Relaxed surfaces of Ag2Ca2InV3O12 (Cc)

Miller indices refer to the conventional cell with roughly a = 12.5 Å, b = 13.6 Å, c = 7.1 Å, beta = 113.0°. A slab's termination, or an adsorbate's site, needn't be the most stable one. Unless it was free, the lattice is the bulk crystal's, which may come from another functional.

A (110) slab (8 Ag, 8 Ca, 4 In, 48 O and 12 V atoms), relaxed in r2SCAN with the first 43 atoms held:
80
Lattice="7.0089 0 0 2.6629 8.9512 0 0 0 32.6063" pbc="T T F"
O 3.756 4.589 11.889
Ag 7.063 7.534 11.858
Ag 3.559 7.641 11.95
O 4.259 1.572 12.141
O 6.483 4.173 12.279
In 1.648 4.33 12.358
V 5.059 4.776 13.014
O 8.708 6.304 13.21
O 5.203 6.491 13.37
O 6.71 1.324 13.495
O 1.72 3.321 14.208
O 2.33 0.618 14.328
Ca 4.566 1.465 14.431
O 4.752 3.86 14.385
V 1.02 1.753 14.466
V 8.563 6.916 14.851
O 7.26 8.056 14.866
In 5.152 7.631 15.194
O 2.979 7.733 15.336
O 7.391 1.844 16.028
O 8.257 5.698 15.964
Ag 2.843 3.745 16.248
Ag 6.347 3.874 16.359
O 5.225 5.954 16.47
O 4.362 1.729 16.788
O 5.123 8.699 17.109
Ca 0.197 0.109 17.479
V 3.859 0.472 17.81
O 7.763 8.262 17.887
V 4.525 5.936 18.059
O 3.886 4.379 18.204
Ca 8.07 6.015 18.338
O 3.205 6.961 18.336
O 7.866 3.645 18.433
O 5.834 6.244 19.16
O 3.518 1.024 19.421
O 7.022 1.149 19.528
V 7.363 2.824 19.83
Ca 3.702 3.207 20.139
O 5.964 3.626 20.44
O 8.101 5.941 20.737
Ag 4.4 8.886 20.707
Ag 5.242 0.042 20.799
O 7.807 4.372 7.702
Ag 0.897 2.272 7.869
O 0.843 0.25 8.232
O 7.841 8.081 8.168
Ca 5.515 7.979 8.576
O 3.239 6.674 8.86
V 9.331 8.106 8.928
V 7.109 4.653 9.211
O 5.933 5.902 9.226
Ca 3.858 4.576 9.531
O 3.391 2.193 9.586
O 6.094 3.324 9.582
O 8.455 4.869 10.33
O 9.01 8.557 10.61
O 5.366 8.683 10.737
V 2.981 1.429 11.013
Ca 6.35 1.827 11.246
O 1.589 2.241 11.649
O 1.579 2.905 21.05
O 3.756 5.443 21.104
In 5.95 5.67 21.175
V 2.39 6.113 21.838
O 6.001 7.657 22.075
O 2.646 7.846 22.119
O 4.219 2.45 22.284
O 5.745 4.757 23.047
Ca 2.141 2.861 23.341
O 2.047 5.245 23.261
V 5.207 3.169 23.476
In 6.881 0.274 23.677
V 5.968 8.317 23.706
O 1.961 0.544 23.803
O 6.774 2.306 23.793
O 7.555 8.898 24.112
Ag 7.316 5.853 24.385
O 4.143 3.271 24.721
O 5.609 7.146 24.791

A (100) slab (8 Ag, 8 Ca, 4 In, 48 O and 12 V atoms), relaxed in r2SCAN with the first 32 atoms held:
80
Lattice="7.0089 0 0 0 13.5813 0 0 0 26.032" pbc="T T F"
O 3.205 3.715 11.108
O 6.71 9.866 11.108
Ag 6.347 0.085 11.618
V 4.525 2.757 11.565
V 1.02 10.824 11.565
Ag 2.843 13.496 11.618
Ca 1.061 2.999 11.726
Ag 4.4 6.72 11.652
Ag 0.896 6.861 11.652
Ca 4.566 10.583 11.726
O 5.834 3.708 12.199
O 2.33 9.873 12.199
O 3.886 1.67 12.69
O 0.382 11.911 12.69
O 0.857 1.262 13.342
O 4.362 12.319 13.342
O 6.045 6.668 13.479
O 2.541 6.914 13.479
O 1.093 4.506 13.594
O 4.597 9.076 13.594
In 5.994 4.614 14.119
In 2.489 8.967 14.119
O 3.82 4.445 14.161
O 0.316 9.137 14.161
V 2.396 5.38 14.326
V 5.9 8.201 14.326
V 0.355 1.55 14.936
Ca 3.702 2.042 14.922
O 5.964 2.556 14.876
O 2.46 11.025 14.876
Ca 0.197 11.539 14.922
V 3.859 12.031 14.936
O 5.17 0.127 7.87
O 0.201 2.232 7.932
O 0.517 5.805 7.885
O 4.021 7.777 7.885
O 3.706 11.349 7.932
O 1.666 13.455 7.87
O 3.009 2.43 8.226
O 6.513 11.152 8.226
In 5.14 2.186 8.309
In 1.635 11.395 8.309
V 1.572 1.422 8.541
V 5.076 12.159 8.541
O 5.148 4.32 8.665
O 1.644 9.261 8.665
Ca 2.731 4.785 8.951
Ca 6.236 8.796 8.951
V 6.585 5.294 9.127
V 3.081 8.288 9.127
O 0.7 4.397 10.051
O 6.135 6.715 10.071
O 2.63 6.866 10.071
O 4.205 9.184 10.051
O 1.396 1.262 10.241
O 4.9 12.32 10.241
O 5.256 1.779 10.377
O 1.752 11.802 10.377
O 0.018 0.07 15.813
O 1.591 2.378 15.812
O 5.096 11.203 15.812
O 3.522 13.511 15.813
O 2.039 5.515 15.999
O 5.544 8.066 15.999
O 5.911 5.065 16.179
O 2.407 8.517 16.179
Ag 5.46 0.942 17.14
Ag 0.219 6.696 17.093
Ag 3.723 6.886 17.093
Ag 1.956 12.64 17.14
O 4.229 2.83 17.194
O 0.725 10.752 17.194
Ca 2.004 3.799 17.509
Ca 5.508 9.782 17.509
V 5.356 4.154 17.565
V 1.852 9.428 17.565
O 6.794 3.689 18.339
O 3.29 9.892 18.339
O 4.32 5.187 18.417
O 0.815 8.394 18.417
